Relaxed point defects in Zr2N (P42/mnm)

Each is one defect in a periodic cell, named by the atoms that it adds and removes. Nearby atoms may have rearranged, and its site needn't be the most stable one. Unless it was free, the lattice is the bulk crystal's, which may come from another functional.

One interstitial H atom (HN12Zr24), relaxed in r2SCAN with the lattice free:
37
Lattice="-5.5016 -5.3304 0 -5.5081 5.3372 0 0 0 -9.8824" pbc="T T T"
Zr -6.516 -4.138 -8.235
N -8.247 -2.647 -8.241
Zr -4.466 -1.165 -8.236
Zr -6.523 1.185 -8.24
N -8.242 2.681 -8.241
Zr -4.465 4.179 -8.24
N -5.493 -5.318 -6.595
Zr -7.207 -1.484 -6.588
Zr -1.708 -1.489 -6.593
N -5.488 0.015 -6.595
Zr -9.283 1.518 -6.588
Zr -3.772 1.516 -6.593
Zr -6.531 -4.155 -4.944
N -8.247 -2.647 -4.944
Zr -4.451 -1.148 -4.944
Zr -6.528 1.176 -4.944
N -8.243 2.681 -4.944
Zr -4.46 4.189 -4.944
N -5.493 -5.318 -3.294
Zr -7.207 -1.484 -3.301
Zr -1.708 -1.489 -3.296
N -5.488 0.015 -3.294
Zr -9.283 1.518 -3.301
Zr -3.772 1.516 -3.296
Zr -6.516 -4.138 -1.653
Zr -4.466 -1.165 -1.653
N -8.247 -2.647 -1.648
Zr -6.523 1.185 -1.649
N -8.242 2.681 -1.648
Zr -4.465 4.179 -1.649
H -5.49 -2.653 -0.003
Zr -1.713 -1.476 -0.003
Zr -7.247 -1.445 -0.003
N -10.999 0.008 -0.003
N -5.49 0.026 -0.003
Zr -9.242 1.48 -0.003
Zr -3.766 1.504 -0.003
